Relaxed structures: In0.8125Ga0.1875As/In0.75Al0.25As0.125P0.875 on In0.625Al0.375As(001)

Each layer is strained to the substrate's lattice, and an alloy is one quasirandom cell.

Bulk In0.8125Ga0.1875As, strained in its (001) plane (16 As, 3 Ga and 13 In atoms), relaxed in r2SCAN+rVV10:
32
Lattice="8.3835 0 0 0 8.3835 0 0 0 12.1777" pbc="T T T"
Ga 4.212 4.215 0.793
In 8.364 4.208 0.784
In 4.209 8.37 0.793
In 8.356 8.364 0.791
As 2.193 4.195 2.194
As 2.1 0.003 2.312
As 6.193 4.283 2.285
As 6.27 8.281 2.402
In 2.138 2.138 3.805
In 6.251 2.127 3.805
Ga 6.244 6.244 3.806
In 2.127 6.251 3.805
As 8.282 6.27 5.209
As 0.003 2.1 5.299
As 4.282 6.193 5.327
As 4.195 2.193 5.417
Ga 4.215 4.212 6.819
In 8.37 4.209 6.817
In 4.208 8.364 6.827
In 8.364 8.356 6.82
As 2.199 4.207 8.252
As 6.192 4.192 8.281
As 6.278 0.001 8.401
As 2.104 8.377 8.373
In 2.14 2.14 9.895
In 6.251 2.137 9.9
In 6.248 6.248 9.894
In 2.137 6.251 9.888
As 8.377 2.104 11.416
As 0.001 6.278 11.388
As 4.207 2.199 11.537
As 4.192 6.192 11.508

A superlattice of the two layers (6 Al, 28 As, 5 Ga, 37 In and 20 P atoms), relaxed in r2SCAN:
96
Lattice="8.3835 0 0 0 8.3835 0 0 0 35.2327" pbc="T T T"
In 8.321 4.211 0.737
Ga 4.262 4.266 0.756
In 4.263 8.325 0.794
In 8.29 8.362 0.805
As 2.193 4.21 2.104
As 2.098 8.379 2.242
As 6.197 4.294 2.299
As 6.262 8.278 2.461
In 2.144 2.145 3.727
In 6.249 2.141 3.813
In 2.117 6.248 3.753
Ga 6.251 6.237 3.83
As 8.298 6.267 5.203
As 0.028 2.104 5.265
As 4.261 6.191 5.303
As 4.172 2.197 5.387
Ga 4.205 4.211 6.79
In 8.381 4.201 6.8
In 4.199 8.367 6.8
In 8.374 8.364 6.799
As 2.204 4.205 8.232
As 6.188 4.19 8.247
As 6.275 0.003 8.373
As 2.107 8.38 8.359
In 2.146 2.146 9.873
In 6.247 2.141 9.878
In 2.142 6.246 9.863
In 6.245 6.245 9.868
As 8.382 2.123 11.383
As 0.006 6.259 11.353
As 4.204 2.206 11.523
As 4.189 6.187 11.493
In 4.194 8.373 12.948
In 8.377 8.365 12.896
Ga 4.208 4.216 12.972
In 8.376 4.209 12.959
As 2.194 4.192 14.401
As 2.08 0.004 14.466
As 6.199 4.286 14.453
As 6.299 8.285 14.489
In 6.278 2.094 15.924
Ga 6.269 6.289 15.923
In 2.111 2.114 16.002
In 2.114 6.273 15.995
As 4.325 6.301 17.431
As 8.252 6.287 17.39
As 4.23 2.077 17.525
As 8.35 2.085 17.504
In 4.313 4.209 19.012
In 8.265 4.22 18.992
In 8.312 8.344 19.048
In 4.26 8.359 19.067
As 2.091 4.206 20.376
P 2.097 8.357 20.426
P 6.299 4.195 20.626
P 6.283 8.367 20.654
In 2.075 2.07 21.878
Al 6.316 2.103 21.873
In 2.117 6.299 21.91
Al 6.278 6.266 21.904
P 8.269 2.088 23.229
P 8.281 6.29 23.195
As 4.307 2.192 23.31
P 4.302 6.187 23.28
In 8.33 4.21 24.664
Al 4.239 4.256 24.702
In 4.242 8.325 24.698
In 8.319 8.36 24.676
P 2.189 4.203 25.971
P 6.188 4.304 26.115
P 2.085 8.378 26.06
P 6.287 8.274 26.204
In 2.115 2.12 27.482
In 6.267 2.111 27.481
In 2.106 6.269 27.495
Al 6.271 6.277 27.498
P 8.262 6.282 28.825
P 8.368 2.097 28.913
P 4.308 6.293 28.863
P 4.204 2.09 28.95
In 8.283 4.215 30.322
In 4.292 4.21 30.352
In 4.246 8.363 30.379
In 8.321 8.355 30.358
As 2.084 4.205 31.735
P 2.093 8.363 31.75
P 6.302 4.195 31.937
P 6.281 8.374 31.948
In 2.067 2.062 33.218
Al 6.321 2.102 33.176
In 2.109 6.314 33.244
Al 6.284 6.275 33.202
P 8.265 6.308 34.524
P 8.253 2.075 34.557
As 4.319 2.184 34.621
P 4.315 6.206 34.582
